Relaxed structures from a DFT study of interstitial Si at the Lomer edge dislocation in Si (Fd-3m)

They can include metastable forms and reference structures, such as a clean host or a free molecule. Learned potentials proposed many of the starting structures, and made any amorphous part.

The defect in the dipole's cell (Si561, charge -1, net moment 1 μB), relaxed in r2SCAN:
561
Lattice="19.118 -19.3038 -1.9265 19.1181 19.3038 1.9234 0 0 15.3992" pbc="T T T"
Si 19.208 -17.244 0.002
Si 21.222 -15.861 0.001
Si 17.393 -15.842 0.002
Si 15.889 -11.692 -0.003
Si 19.629 -11.739 -0.001
Si 23.473 -11.725 -0.001
Si 12.125 -11.568 -0.002
Si 25.452 -10.358 -0.001
Si 14.047 -10.301 -0.001
Si 17.778 -10.326 -0.001
Si 21.551 -10.342 -0.001
Si 8.281 -6.476 0.002
Si 12.117 -6.476 0.001
Si 15.824 -6.314 0.001
Si 19.526 -6.193 0
Si 23.396 -6.16 0
Si 31.337 -6.075 0.027
Si 27.378 -6.012 -0.017
Si 10.199 -5.239 0.001
Si 6.501 -5.024 0.002
Si 13.898 -5.025 0.001
Si 17.571 -4.815 0
Si 21.385 -4.798 -0.002
Si 25.287 -4.73 -0.002
Si 33.393 -4.749 0.003
Si 29.41 -4.624 0.017
Si 9.005 -1.244 0.001
Si 11.384 -1.245 0.002
Si 5.423 -0.761 0.003
Si 14.961 -0.761 0.001
Si 1.56 -0.704 0.004
Si 18.817 -0.699 0.003
Si 35.932 -0.662 0.003
Si 22.669 -0.649 0.006
Si 31.999 -0.572 -0.015
Si 26.434 -0.415 0.06
Si 18.855 -18.59 1.926
Si 17.582 -14.486 1.925
Si 21.4 -14.49 1.925
Si 19.532 -13.106 1.925
Si 23.399 -13.128 1.925
Si 15.821 -13.002 1.925
Si 10.198 -9.018 1.925
Si 14.049 -9.018 1.926
Si 17.78 -8.989 1.925
Si 21.551 -8.952 1.925
Si 25.457 -8.918 1.921
Si 29.322 -8.913 1.923
Si 8.269 -7.75 1.926
Si 12.128 -7.751 1.926
Si 15.891 -7.628 1.926
Si 19.623 -7.563 1.924
Si 23.467 -7.563 1.924
Si 27.385 -7.46 1.914
Si 10.195 -3.993 1.926
Si 6.588 -3.723 1.927
Si 13.804 -3.724 1.926
Si 17.381 -3.458 1.925
Si 21.203 -3.43 1.925
Si 25.147 -3.331 1.92
Si 33.481 -3.342 1.923
Si 29.317 -3.09 1.889
Si 8.508 -2.477 1.926
Si 11.883 -2.478 1.927
Si 4.995 -2.096 1.927
Si 15.395 -2.096 1.925
Si 19.185 -2.047 1.925
Si 23.038 -2.009 1.922
Si 35.585 -2.018 1.924
Si 27.015 -1.863 1.889
Si 31.583 -1.897 1.917
Si 7.943 1.901 1.927
Si 12.441 1.9 1.927
Si 3.946 2.027 1.927
Si 16.434 2.03 1.928
Si 20.285 2.067 1.929
Si 34.529 2.099 1.922
Si 30.998 2.442 1.906
Si 27.603 2.465 1.909
Si 10.192 3.119 1.927
Si 14.333 3.35 1.928
Si 6.049 3.35 1.927
Si 18.274 3.445 1.928
Si 22.063 3.514 1.95
Si 25.69 3.728 1.932
Si 32.912 3.705 1.922
Si 29.307 3.965 1.918
Si 8.261 7.495 1.926
Si 12.133 7.491 1.927
Si 16.039 7.572 1.927
Si 19.873 7.575 1.928
Si 23.613 7.624 1.925
Si 27.383 7.739 1.923
Si 10.199 8.938 1.926
Si 14.065 8.936 1.929
Si 17.955 8.965 1.928
Si 21.726 8.986 1.925
Si 25.461 9.006 1.925
Si 29.314 9.005 1.923
Si 23.694 12.99 1.926
Si 16.146 13.126 1.935
Si 19.998 13.107 1.928
Si 18.143 14.497 1.927
Si 21.948 14.488 1.926
Si 24.025 2.172 1.973
Si 19.203 -17.246 3.85
Si 21.22 -15.862 3.85
Si 17.39 -15.843 3.849
Si 19.63 -11.739 3.85
Si 23.474 -11.723 3.848
Si 25.453 -10.354 3.848
Si 21.551 -10.342 3.849
Si 19.526 -6.195 3.85
Si 23.394 -6.159 3.848
Si 27.353 -6.018 3.844
Si 31.278 -6.025 3.844
Si 17.574 -4.816 3.85
Si 21.388 -4.802 3.849
Si 25.284 -4.729 3.845
Si 33.345 -4.737 3.848
Si 29.311 -4.549 3.831
Si 22.71 -0.659 3.849
Si 35.909 -0.664 3.849
Si 26.648 -0.537 3.839
Si 31.962 -0.547 3.845
Si 20.647 0.718 3.849
Si 24.507 0.786 3.85
Si 34.098 0.766 3.847
Si 28.11 1.247 3.841
Si 30.495 1.236 3.846
Si 33.013 5.01 3.846
Si 29.312 5.221 3.84
Si 27.396 6.466 3.849
Si 31.23 6.461 3.847
Si 15.891 -11.689 3.851
Si 12.125 -11.569 3.85
Si 10.198 -10.297 3.851
Si 14.047 -10.302 3.85
Si 17.78 -10.324 3.85
Si 8.277 -6.475 3.851
Si 12.116 -6.476 3.851
Si 15.824 -6.314 3.851
Si 10.197 -5.239 3.851
Si 6.496 -5.024 3.851
Si 13.897 -5.026 3.851
Si 9.005 -1.243 3.851
Si 11.386 -1.245 3.851
Si 5.416 -0.762 3.852
Si 14.971 -0.762 3.85
Si 1.547 -0.706 3.852
Si 18.839 -0.704 3.851
Si 7.55 0.548 3.851
Si 12.837 0.548 3.851
Si 3.61 0.672 3.852
Si 16.775 0.674 3.85
Si 10.193 4.581 3.852
Si 6.173 4.749 3.851
Si 14.212 4.748 3.852
Si 18.103 4.815 3.853
Si 21.897 4.852 3.869
Si 25.604 5.029 3.852
Si 8.233 6.047 3.851
Si 12.154 6.045 3.852
Si 16.105 6.172 3.853
Si 19.955 6.22 3.86
Si 23.675 6.317 3.853
Si 21.732 10.321 3.851
Si 25.465 10.29 3.85
Si 14.08 10.354 3.865
Si 17.964 10.351 3.854
Si 16.054 11.731 3.858
Si 19.891 11.742 3.852
Si 23.623 11.679 3.851
Si 12.168 11.8 3.867
Si 22.128 15.845 3.851
Si 18.306 15.87 3.851
Si 20.321 17.254 3.85
Si 18.855 -18.59 5.774
Si 17.582 -14.487 5.774
Si 21.4 -14.49 5.774
Si 19.532 -13.106 5.774
Si 23.4 -13.126 5.774
Si 15.821 -13.003 5.776
Si 10.197 -9.018 5.777
Si 14.049 -9.017 5.775
Si 17.78 -8.989 5.776
Si 21.551 -8.951 5.774
Si 25.452 -8.92 5.774
Si 29.314 -8.911 5.774
Si 12.127 -7.751 5.776
Si 8.267 -7.75 5.776
Si 15.891 -7.628 5.775
Si 19.623 -7.563 5.775
Si 23.467 -7.561 5.774
Si 27.377 -7.464 5.774
Si 10.195 -3.993 5.776
Si 6.587 -3.722 5.776
Si 13.805 -3.723 5.775
Si 17.385 -3.459 5.775
Si 21.21 -3.431 5.774
Si 25.158 -3.335 5.774
Si 33.468 -3.34 5.774
Si 29.311 -3.103 5.774
Si 8.507 -2.477 5.775
Si 11.884 -2.478 5.776
Si 4.991 -2.097 5.776
Si 15.398 -2.097 5.775
Si 19.192 -2.049 5.775
Si 23.049 -2.013 5.774
Si 35.575 -2.018 5.774
Si 27.046 -1.88 5.774
Si 31.571 -1.892 5.774
Si 7.941 1.9 5.776
Si 12.444 1.899 5.775
Si 3.943 2.026 5.776
Si 16.442 2.027 5.775
Si 20.3 2.06 5.774
Si 24.089 2.112 5.775
Si 34.522 2.097 5.773
Si 27.618 2.472 5.773
Si 30.993 2.465 5.775
Si 10.192 3.117 5.776
Si 6.047 3.349 5.776
Si 14.337 3.348 5.776
Si 18.285 3.44 5.774
Si 22.102 3.476 5.775
Si 25.698 3.724 5.774
Si 32.916 3.712 5.773
Si 29.309 3.986 5.774
Si 8.26 7.496 5.776
Si 12.13 7.493 5.777
Si 16.04 7.569 5.782
Si 19.865 7.587 5.777
Si 23.613 7.63 5.775
Si 27.388 7.74 5.775
Si 10.195 8.941 5.775
Si 14.067 8.929 5.785
Si 17.949 8.97 5.779
Si 21.724 8.989 5.776
Si 25.464 9.006 5.775
Si 23.687 12.993 5.775
Si 16.117 13.14 5.777
Si 19.983 13.111 5.776
Si 18.12 14.5 5.775
Si 21.936 14.488 5.775
Si 19.208 -17.244 7.698
Si 21.222 -15.861 7.698
Si 17.393 -15.842 7.698
Si 15.889 -11.692 7.703
Si 19.628 -11.74 7.699
Si 23.473 -11.724 7.7
Si 12.125 -11.569 7.702
Si 25.452 -10.355 7.7
Si 14.047 -10.302 7.701
Si 17.777 -10.327 7.701
Si 21.55 -10.343 7.699
Si 8.277 -6.474 7.701
Si 12.116 -6.475 7.7
Si 15.825 -6.314 7.7
Si 19.527 -6.194 7.699
Si 23.394 -6.159 7.7
Si 27.353 -6.018 7.704
Si 31.278 -6.025 7.704
Si 10.197 -5.239 7.7
Si 6.495 -5.024 7.7
Si 13.898 -5.025 7.7
Si 17.574 -4.816 7.7
Si 21.389 -4.802 7.7
Si 25.284 -4.729 7.702
Si 33.345 -4.736 7.7
Si 29.311 -4.549 7.716
Si 9.005 -1.243 7.7
Si 11.386 -1.244 7.7
Si 5.416 -0.762 7.701
Si 14.971 -0.762 7.699
Si 1.547 -0.706 7.7
Si 18.839 -0.704 7.699
Si 22.71 -0.659 7.7
Si 35.909 -0.664 7.698
Si 26.648 -0.537 7.71
Si 31.962 -0.546 7.702
Si 7.55 0.548 7.7
Si 12.838 0.548 7.7
Si 3.61 0.672 7.701
Si 16.776 0.674 7.699
Si 20.647 0.719 7.7
Si 24.507 0.786 7.699
Si 34.098 0.766 7.699
Si 28.11 1.248 7.704
Si 30.495 1.237 7.704
Si 10.192 4.58 7.7
Si 6.173 4.749 7.7
Si 14.212 4.746 7.7
Si 18.107 4.809 7.698
Si 21.899 4.85 7.681
Si 25.605 5.028 7.697
Si 33.013 5.01 7.702
Si 29.313 5.221 7.708
Si 8.233 6.046 7.7
Si 12.152 6.043 7.7
Si 16.112 6.163 7.699
Si 19.957 6.217 7.691
Si 23.677 6.315 7.695
Si 27.397 6.465 7.7
Si 31.23 6.461 7.7
Si 21.727 10.323 7.7
Si 25.462 10.291 7.7
Si 14.059 10.377 7.701
Si 17.954 10.357 7.702
Si 16.04 11.741 7.702
Si 19.883 11.745 7.701
Si 23.619 11.68 7.699
Si 12.133 11.837 7.7
Si 22.123 15.845 7.7
Si 18.298 15.871 7.7
Si 20.315 17.253 7.7
Si 18.867 -18.588 9.622
Si 17.58 -14.488 9.625
Si 21.398 -14.491 9.624
Si 19.531 -13.107 9.624
Si 23.398 -13.128 9.624
Si 15.815 -13.008 9.629
Si 10.197 -9.018 9.626
Si 14.049 -9.017 9.625
Si 17.781 -8.988 9.625
Si 21.551 -8.952 9.624
Si 25.457 -8.918 9.627
Si 29.322 -8.914 9.625
Si 8.268 -7.751 9.625
Si 12.127 -7.751 9.625
Si 15.891 -7.627 9.625
Si 19.623 -7.563 9.624
Si 23.467 -7.563 9.624
Si 27.385 -7.46 9.634
Si 10.196 -3.993 9.625
Si 6.588 -3.722 9.625
Si 13.804 -3.723 9.625
Si 17.381 -3.458 9.624
Si 21.203 -3.429 9.625
Si 25.146 -3.331 9.627
Si 33.481 -3.342 9.625
Si 8.508 -2.477 9.624
Si 11.883 -2.478 9.625
Si 4.995 -2.096 9.626
Si 15.395 -2.095 9.625
Si 19.185 -2.046 9.625
Si 23.038 -2.009 9.627
Si 35.584 -2.018 9.623
Si 31.584 -1.896 9.63
Si 7.942 1.901 9.624
Si 12.441 1.9 9.624
Si 3.946 2.027 9.625
Si 16.434 2.029 9.623
Si 20.286 2.065 9.622
Si 34.529 2.099 9.624
Si 24.025 2.172 9.577
Si 30.998 2.442 9.645
Si 27.603 2.464 9.637
Si 10.191 3.118 9.624
Si 14.333 3.349 9.624
Si 6.048 3.35 9.624
Si 18.276 3.442 9.624
Si 22.063 3.513 9.601
Si 25.69 3.727 9.618
Si 32.912 3.705 9.626
Si 29.307 3.965 9.63
Si 8.26 7.495 9.625
Si 12.13 7.492 9.624
Si 16.041 7.567 9.618
Si 19.874 7.573 9.62
Si 23.614 7.622 9.623
Si 27.383 7.739 9.626
Si 10.196 8.94 9.626
Si 14.068 8.928 9.615
Si 17.956 8.961 9.621
Si 21.727 8.984 9.622
Si 25.461 9.005 9.624
Si 29.314 9.004 9.625
Si 23.687 12.993 9.624
Si 16.117 13.141 9.625
Si 19.983 13.111 9.625
Si 18.12 14.5 9.625
Si 21.936 14.488 9.625
Si 29.317 -3.09 9.659
Si 27.015 -1.864 9.66
Si 19.204 -17.246 11.549
Si 21.22 -15.863 11.549
Si 17.389 -15.844 11.549
Si 19.629 -11.74 11.549
Si 23.473 -11.725 11.549
Si 12.124 -11.568 11.55
Si 25.452 -10.358 11.549
Si 14.046 -10.302 11.55
Si 17.779 -10.325 11.55
Si 21.551 -10.343 11.549
Si 8.28 -6.476 11.55
Si 12.117 -6.476 11.549
Si 15.824 -6.313 11.549
Si 19.527 -6.194 11.548
Si 23.396 -6.16 11.548
Si 31.338 -6.076 11.521
Si 10.198 -5.24 11.55
Si 6.501 -5.025 11.55
Si 13.897 -5.025 11.55
Si 17.572 -4.815 11.55
Si 33.394 -4.75 11.544
Si 25.287 -4.73 11.55
Si 29.41 -4.624 11.53
Si 9.005 -1.244 11.549
Si 11.384 -1.245 11.55
Si 5.423 -0.761 11.549
Si 14.962 -0.761 11.549
Si 1.559 -0.704 11.548
Si 18.818 -0.699 11.547
Si 35.932 -0.662 11.544
Si 22.669 -0.65 11.544
Si 26.434 -0.415 11.489
Si 7.553 0.55 11.55
Si 12.832 0.55 11.55
Si 3.617 0.673 11.55
Si 16.762 0.678 11.548
Si 20.622 0.722 11.549
Si 34.112 0.763 11.545
Si 24.391 0.879 11.491
Si 10.192 4.58 11.55
Si 14.211 4.747 11.549
Si 18.102 4.814 11.548
Si 21.903 4.842 11.545
Si 25.602 5.018 11.55
Si 29.308 5.22 11.55
Si 8.233 6.046 11.55
Si 12.154 6.044 11.549
Si 16.105 6.172 11.548
Si 19.959 6.213 11.547
Si 23.677 6.311 11.549
Si 27.391 6.462 11.55
Si 31.228 6.458 11.549
Si 17.967 10.346 11.545
Si 21.732 10.319 11.547
Si 25.463 10.289 11.548
Si 14.081 10.353 11.536
Si 16.056 11.728 11.542
Si 19.891 11.74 11.547
Si 23.622 11.678 11.548
Si 12.169 11.799 11.533
Si 22.128 15.845 11.549
Si 18.306 15.871 11.549
Si 20.321 17.254 11.549
Si 15.89 -11.69 11.55
Si 27.378 -6.012 11.565
Si 21.385 -4.798 11.552
Si 31.999 -0.571 11.562
Si 28.093 1.198 11.558
Si 30.474 1.175 11.556
Si 6.173 4.748 11.55
Si 33.006 5.001 11.554
Si 18.867 -18.588 13.478
Si 17.58 -14.488 13.474
Si 21.398 -14.491 13.474
Si 19.531 -13.107 13.474
Si 23.398 -13.128 13.474
Si 15.815 -13.008 13.472
Si 10.197 -9.018 13.475
Si 14.049 -9.016 13.474
Si 17.781 -8.987 13.474
Si 21.553 -8.95 13.474
Si 25.455 -8.922 13.474
Si 29.325 -8.917 13.474
Si 8.267 -7.751 13.475
Si 12.127 -7.751 13.475
Si 15.892 -7.627 13.474
Si 19.624 -7.561 13.474
Si 23.47 -7.561 13.474
Si 27.386 -7.474 13.474
Si 10.198 -3.995 13.475
Si 6.6 -3.725 13.475
Si 13.797 -3.725 13.475
Si 17.359 -3.459 13.474
Si 21.148 -3.426 13.474
Si 25.009 -3.356 13.474
Si 33.69 -3.376 13.473
Si 29.822 -3.308 13.474
Si 8.514 -2.478 13.475
Si 11.881 -2.477 13.475
Si 5.014 -2.095 13.476
Si 15.382 -2.094 13.475
Si 19.151 -2.042 13.475
Si 22.967 -2.009 13.474
Si 31.842 -1.989 13.473
Si 35.7 -2.023 13.473
Si 26.544 -1.629 13.475
Si 28.809 -1.244 13.475
Si 7.942 1.901 13.475
Si 12.44 1.9 13.475
Si 3.945 2.027 13.476
Si 16.433 2.03 13.475
Si 20.284 2.067 13.475
Si 24.039 2.148 13.475
Si 34.524 2.094 13.473
Si 30.968 2.428 13.475
Si 27.611 2.456 13.472
Si 10.191 3.119 13.475
Si 6.048 3.35 13.475
Si 14.332 3.35 13.475
Si 18.273 3.446 13.475
Si 22.075 3.497 13.475
Si 25.692 3.714 13.475
Si 32.894 3.685 13.473
Si 29.3 3.97 13.474
Si 8.261 7.495 13.475
Si 12.133 7.491 13.474
Si 16.039 7.572 13.474
Si 19.872 7.575 13.474
Si 23.613 7.623 13.474
Si 27.382 7.738 13.474
Si 10.199 8.937 13.475
Si 14.065 8.935 13.473
Si 17.955 8.964 13.474
Si 21.726 8.986 13.474
Si 25.461 9.005 13.474
Si 29.313 9.004 13.474
Si 23.694 12.99 13.473
Si 16.148 13.124 13.465
Si 19.998 13.106 13.471
Si 18.144 14.497 13.473
Si 21.948 14.488 13.474
Si 7.553 0.55 15.401
Si 12.832 0.55 15.401
Si 3.617 0.673 15.402
Si 16.762 0.678 15.401
Si 20.621 0.723 15.401
Si 34.112 0.762 15.401
Si 28.093 1.199 15.387
Si 30.474 1.174 15.394
Si 10.193 4.58 15.4
Si 6.173 4.748 15.4
Si 14.212 4.747 15.401
Si 18.102 4.815 15.401
Si 21.903 4.842 15.404
Si 25.602 5.019 15.399
Si 33.005 5.001 15.392
Si 29.309 5.22 15.398
Si 8.233 6.046 15.4
Si 12.154 6.044 15.401
Si 16.106 6.172 15.401
Si 19.959 6.214 15.402
Si 23.677 6.312 15.399
Si 27.391 6.462 15.399
Si 31.228 6.458 15.397
Si 21.731 10.321 15.399
Si 25.463 10.29 15.399
Si 14.073 10.367 15.4
Si 17.964 10.351 15.4
Si 16.052 11.736 15.4
Si 19.89 11.743 15.4
Si 23.622 11.679 15.399
Si 12.156 11.817 15.4
Si 22.161 15.842 15.399
Si 18.387 15.86 15.4
Si 20.368 17.253 15.399
Si 24.391 0.879 15.458
